Relaxed surfaces of La4Ge3 (I-43d)

Miller indices refer to the conventional cell with roughly a = 9.4 Å. A slab's termination, or an adsorbate's site, needn't be the most stable one. Unless it was free, the lattice is the bulk crystal's, which may come from another functional.

A (100) slab (18 Ge and 24 La atoms), relaxed in r2SCAN:
42
Lattice="9.3964 0 0 0 9.3964 0 0 0 29.7346" pbc="T T F"
La 8.036 5.003 7.983
La 1.137 0.661 8.621
Ge 9.292 7.413 9.135
Ge 0.734 3.584 9.324
La 2.757 6.272 9.56
La 6.35 7.754 9.726
Ge 5.877 4.754 10.049
Ge 3.701 9.313 10.015
La 6.777 1.825 10.798
La 3.34 2.916 10.913
Ge 0.347 2.183 11.45
La 8.913 5.214 11.77
La 0.689 8.654 11.982
Ge 2.461 5.883 12.493
Ge 7.101 8.257 12.557
La 5.474 5.347 13.144
La 4.136 8.794 13.089
Ge 4.811 2.348 13.649
La 7.766 1.745 14.233
La 1.835 2.968 14.284
Ge 1.281 0 14.867
Ge 8.321 4.698 14.867
La 1.835 6.429 15.45
La 7.766 7.651 15.502
Ge 4.811 7.049 16.085
La 4.136 0.603 16.646
La 5.474 4.05 16.591
Ge 7.101 1.14 17.178
Ge 2.461 3.514 17.241
La 0.689 0.742 17.753
La 8.913 4.182 17.965
Ge 0.347 7.214 18.285
La 3.34 6.48 18.821
La 6.777 7.571 18.936
Ge 3.701 0.083 19.72
Ge 5.877 4.643 19.686
La 6.35 1.643 20.008
La 2.757 3.124 20.175
Ge 0.734 5.812 20.41
Ge 9.292 1.983 20.6
La 1.137 8.735 21.113
La 8.036 4.394 21.751

A (100) slab (18 Ge and 24 La atoms), relaxed in r2SCAN with the first 17 atoms held:
42
Lattice="9.3964 0 0 0 9.3964 0 0 0 29.176" pbc="T T F"
La 1.733 6.431 11.96
La 7.663 7.663 11.96
Ge 4.698 7.047 12.518
La 4.082 0.616 13.077
La 5.314 4.082 13.077
Ge 7.047 1.175 13.693
Ge 2.349 3.524 13.693
La 0.616 0.616 14.309
La 8.78 4.082 14.309
Ge 0 7.047 14.867
La 2.965 6.431 15.426
La 6.431 7.663 15.426
Ge 3.524 0 16.042
Ge 5.873 4.698 16.042
La 6.431 1.733 16.658
La 2.965 2.965 16.658
Ge 0 2.349 17.216
Ge 0 2.349 8.2
La 8.987 5.277 8.474
La 0.41 8.818 8.474
Ge 2.342 6.347 9.026
Ge 7.054 7.748 9.026
La 5.21 5.268 9.602
La 4.186 8.827 9.602
Ge 4.698 2.349 10.463
La 7.642 1.769 10.636
La 1.754 2.93 10.636
Ge 1.183 0.006 11.387
Ge 8.214 4.693 11.387
La 8.844 5.339 17.696
La 0.552 8.756 17.696
Ge 2.437 5.917 18.428
Ge 6.959 8.177 18.428
La 5.36 5.255 18.99
La 4.036 8.839 18.99
Ge 4.698 2.349 19.382
La 7.679 1.879 20.02
La 1.717 2.819 20.02
Ge 8.659 4.8 20.699
Ge 0.738 9.295 20.699
La 1.7 6.54 21.196
La 7.696 7.555 21.196

A (211) slab (18 Ge and 24 La atoms), relaxed in r2SCAN with the first 18 atoms held:
42
Lattice="8.1375 0 0 0 13.2885 0 0 0 26.7389" pbc="T T F"
La 3.713 0 11.247
La 7.782 6.644 11.247
La 5.069 9.095 11.656
La 1.001 10.837 11.656
La 2.423 3.322 12.159
La 6.492 3.322 12.159
Ge 0.678 0.831 12.638
Ge 4.747 5.814 12.638
La 2.357 7.515 13.574
Ge 7.459 9.136 13.598
Ge 3.391 10.797 13.598
La 6.426 12.417 13.574
Ge 4.747 1.661 14.077
Ge 0.678 4.983 14.077
La 2.357 0 15.083
La 6.426 6.644 15.083
La 7.782 2.451 15.492
La 3.713 4.193 15.492
La 2.541 2.012 8.036
La 6.61 4.633 8.036
La 7.95 9.818 8.49
La 3.882 10.115 8.49
Ge 5.911 7.52 8.759
Ge 1.842 12.413 8.759
Ge 4.837 2.758 9.635
Ge 0.769 3.886 9.635
La 7.626 0.796 9.797
La 3.558 5.848 9.797
Ge 1.979 8.406 10.158
Ge 6.048 11.527 10.158
La 1.07 9.915 16.277
La 5.139 10.018 16.277
Ge 3.35 7.335 16.43
Ge 7.419 12.598 16.43
Ge 2.113 2.466 17.327
Ge 6.181 4.178 17.327
La 4.927 1.049 17.474
La 0.858 5.595 17.474
Ge 7.29 8.084 17.703
Ge 3.221 11.848 17.703
La 1.01 0.101 18.689
La 5.079 6.543 18.689

A (310) slab (24 Ge and 32 La atoms), relaxed in r2SCAN with the first 25 atoms held:
56
Lattice="9.3964 0 0 -4.6982 14.857 0 0 0 27.1723" pbc="T T F"
La 0.616 2.192 11.924
Ge -2.349 7.8 11.906
Ge 0 11.514 11.906
La 4.082 7.039 12.241
La 1.733 14.467 12.241
La 4.082 3.361 12.313
Ge 1.175 5.2 12.277
La -2.965 10.789 12.313
Ge 7.047 2.6 12.649
La 0.616 8.208 12.63
Ge 4.698 13.743 12.649
La -1.733 14.078 13.41
Ge 3.524 9.657 13.763
La 7.663 5.236 14.116
Ge 2.349 1.857 14.877
Ge 4.698 5.571 14.877
La 0.616 11.107 14.895
La 8.78 1.096 15.212
La 6.431 8.525 15.212
Ge 1.175 14.114 15.249
La 1.733 4.847 15.285
La 4.082 12.275 15.285
La 5.314 2.265 15.602
Ge 0 7.8 15.62
Ge -2.349 11.514 15.62
Ge -1.219 6.881 8.188
La 2.982 2.408 8.396
La 5.372 8.075 8.929
Ge 0.185 2.714 9.041
La 1.572 5.664 9.225
Ge 2.285 13.847 9.263
La 6.609 1.936 9.375
La -0.515 9.372 9.398
Ge -3.158 11.192 9.368
La -0.576 13.034 9.377
Ge 4.572 4.69 9.572
La -4.179 14.126 9.616
Ge 2.458 8.458 9.955
La 7.594 5.169 10.453
Ge 3.499 0.731 10.769
La 2.986 11.203 10.99
La 2.944 8.097 16.494
Ge 8.155 3.7 16.822
La -1.778 14.246 17.007
Ge 2.329 10.828 17.677
La 5.217 5.213 17.878
La -0.647 9.923 17.863
Ge 4.674 14.584 17.975
La 1.898 2.543 18.107
La -0.565 6.266 18.178
Ge 6.233 8.184 18.231
La 1.758 13.714 18.159
Ge 2.287 5.474 18.271
La 5.192 11.065 18.421
Ge 4.819 1.553 18.504
La 7.642 2.008 19.151

A (321) slab (30 Ge and 40 La atoms), relaxed in r2SCAN with the first 29 atoms held:
70
Lattice="8.1375 0 0 -2.7125 20.2986 0 0 0 29.5134" pbc="T T F"
Ge 0.678 15.043 12.23
La 5.069 6.489 12.513
La 3.713 16.638 12.513
La 1.001 8.2 12.843
Ge 4.747 3.081 12.858
La 3.713 10.684 12.904
Ge 2.034 19.03 13.486
Ge 0.678 1.994 14.114
La 2.357 4.575 14.098
La -0.356 17.209 14.16
Ge -0.678 6.162 14.427
Ge 0.678 11.237 14.427
La -1.646 13.774 14.427
La 2.423 13.774 14.427
Ge 3.391 7.793 14.741
La 6.426 9.389 15.025
La 5.069 19.538 15.025
La 3.713 0.95 15.354
La 6.426 3.435 15.415
Ge 4.747 16.13 15.369
Ge 4.747 11.78 15.997
Ge 0.678 15.043 16.625
La 2.357 17.624 16.61
La 2.357 9.959 16.671
Ge 3.391 3.987 16.939
La 1.067 6.525 16.939
La 5.136 6.525 16.939
Ge -0.678 19.211 16.939
Ge 6.103 0.544 17.253
La 6.59 2.786 8.183
La 4.877 19.24 9.137
Ge 4.898 0.608 9.445
Ge 5.874 5.506 9.398
Ge 3.568 16.493 9.372
La -0.177 7.82 9.555
La 3.882 8.085 9.611
Ge 0.622 1.89 9.816
La 3.519 3.576 10.018
La 2.531 13.736 10.09
Ge 1.833 10.247 10.313
La -1.834 15.509 10.441
La 1.178 18.078 10.474
Ge 2.022 6.079 10.954
Ge 6.086 9.154 11.546
La -0.373 4.227 11.648
La -0.441 11.735 11.631
Ge -1.908 18.382 11.754
La 2.423 0.71 11.898
La 6.523 0.796 11.979
Ge 4.76 13.475 11.993
La 1.003 2.058 17.46
La -0.344 12.252 17.472
Ge -0.744 9.047 17.84
La 3.741 14.005 17.844
La -1.705 16.437 17.854
Ge 7.443 4.521 18.325
Ge 3.123 7.769 19.027
La 5.127 2.725 19.076
La 4.906 10.463 19.146
Ge 2.144 11.901 19.303
Ge 3.415 16.95 19.406
La 1.102 19.345 19.479
La 5.393 19.45 19.507
La 1.966 4.709 19.738
Ge 6.201 13.569 19.651
La 0.871 14.937 19.986
Ge 2.426 1.676 20.071
La 0.975 9.354 20.198
Ge -0.823 17.393 20.703
La 5.136 15.66 21.415

A (332) slab (36 Ge and 48 La atoms), relaxed in r2SCAN with the first 32 atoms held:
84
Lattice="13.2885 0 0 0 15.5822 0 0 0 28.9731" pbc="T T F"
La 9.966 5.178 12.566
La 3.322 12.969 12.566
La 4.193 3.693 12.828
La 9.095 11.484 12.828
Ge 4.983 0.354 13.091
La 0 2.311 13.14
Ge 8.305 8.145 13.091
La 0 10.102 13.14
Ge 4.153 6.729 13.341
Ge 9.136 14.52 13.341
Ge 7.475 3.896 13.842
La 0.871 5.817 13.83
Ge 5.814 11.687 13.842
La 12.417 13.608 13.83
La 9.966 1.637 14.569
La 3.322 9.428 14.569
La 2.451 0.151 14.832
La 10.837 7.942 14.832
Ge 11.627 4.604 15.094
La 6.644 6.56 15.143
Ge 1.661 12.395 15.094
La 6.644 14.351 15.143
Ge 2.492 3.187 15.345
Ge 10.797 10.978 15.345
Ge 12.458 0.354 15.846
La 5.773 2.276 15.833
Ge 0.831 8.145 15.846
La 7.515 10.067 15.833
La 3.322 5.887 16.572
La 9.966 13.678 16.572
La 9.095 4.401 16.835
La 4.193 12.192 16.835
La 5.855 0.279 8.133
La 7.434 8.07 8.133
La 3.774 4.653 8.68
La 9.515 12.444 8.68
La 8.843 3.027 8.988
La 4.446 10.819 8.988
Ge 4.815 7.447 9.163
Ge 8.474 15.238 9.163
Ge 9.28 6.038 9.359
Ge 4.008 13.83 9.359
Ge 5.828 2.885 9.756
Ge 7.46 10.676 9.756
La 12.313 4.994 9.974
La 0.975 12.785 9.974
La 3.196 0.942 10.662
La 10.093 8.733 10.662
Ge 1.826 4.108 10.877
La 2.325 7.367 10.927
Ge 11.463 11.899 10.877
La 10.964 15.158 10.927
La 6.676 5.782 11.249
La 6.613 13.573 11.249
Ge 10.78 2.586 11.255
Ge 2.509 10.377 11.255
La 7.538 1.478 11.933
Ge 12.474 7.358 11.862
La 5.751 9.269 11.933
Ge 0.814 15.149 11.862
Ge 8.381 0.916 17.037
Ge 4.908 8.707 17.037
La 0.005 3.086 17.086
La 13.283 10.877 17.086
Ge 9.033 7.579 17.269
Ge 4.255 15.37 17.269
Ge 5.907 4.631 17.634
Ge 7.382 12.422 17.634
La 12.229 6.619 18.038
La 1.059 14.41 18.038
La 3.322 2.624 18.625
La 9.966 10.415 18.625
La 11.029 0.849 18.872
La 6.605 7.156 18.897
La 2.259 8.64 18.872
La 6.684 14.947 18.897
Ge 1.657 5.322 18.975
Ge 11.631 13.113 18.975
Ge 11.007 3.869 19.089
Ge 2.281 11.66 19.089
Ge 0.776 1.359 19.628
Ge 12.512 9.15 19.628
La 13.265 3.849 20.878
La 0.023 11.64 20.878

A (411) slab (30 Ge and 40 La atoms), relaxed in r2SCAN with the first 28 atoms held:
70
Lattice="13.2885 0 0 -6.6443 14.0946 0 0 0 27.0582" pbc="T T F"
Ge -4.153 12.529 11.446
La 6.644 3.748 11.487
La 3.322 5.238 12.013
Ge 5.814 7.047 12
La 10.837 2.554 12.25
La 7.515 9.602 12.25
Ge 4.983 11.354 12.277
Ge -2.492 8.613 12.553
La 6.644 13.928 12.594
La 3.322 1.323 13.121
Ge 0.831 3.132 13.107
La -0.871 5.687 13.357
Ge 1.661 7.439 13.384
La 2.451 12.734 13.357
Ge 9.136 4.698 13.661
La 0 10.012 13.701
La -3.322 11.502 14.228
Ge -0.831 13.312 14.214
La 7.515 1.771 14.464
Ge 4.983 3.524 14.491
La 4.193 8.819 14.464
Ge 10.797 0.783 14.768
La 6.644 6.097 14.809
La -3.322 7.587 15.335
Ge 7.475 9.396 15.322
La 2.451 4.904 15.572
La 5.773 11.951 15.572
Ge -4.983 13.703 15.599
La 4.51 4.05 8.081
Ge 4.247 10.215 8.418
Ge 7.301 4.696 8.761
La 9.784 3.003 8.906
La 5.793 7.438 8.873
La 2.245 0.184 9.124
Ge 2.71 6.12 9.259
Ge 8.325 9.098 9.306
La 6.591 11.575 9.327
Ge 12.545 0.728 9.675
La 3.247 12.793 9.763
La 0.802 3.43 10.003
Ge -1.67 5.046 10.231
La -2.468 10.386 10.161
Ge 3.94 2.249 10.33
La 0.145 7.523 10.293
Ge 0.673 10.951 10.817
La 3.306 9.118 10.93
La 9.112 6.56 10.993
Ge 8.404 1.131 11.153
La -0.808 13.594 11.175
La -0.029 2.216 15.817
Ge 2.5 11.022 15.986
Ge -0.685 5.454 16.405
La 4.291 1.032 16.528
La 0.798 8.096 16.484
Ge -1.698 9.976 16.518
La 9.931 3.749 16.637
La 0.012 12.41 16.916
Ge 3.941 7.245 17.152
Ge 7.289 1.372 17.453
Ge 8.037 5.861 17.528
La -4.371 11.138 17.451
La 3.368 14.007 17.561
La 5.69 4.074 17.797
Ge 2.458 2.884 17.942
La 6.597 8.329 18.048
La 3.5 9.926 18.517
Ge 11.806 2.033 18.631
Ge 6.005 11.5 18.562
La 0.79 0.272 18.747
La 0.174 4.384 19.012
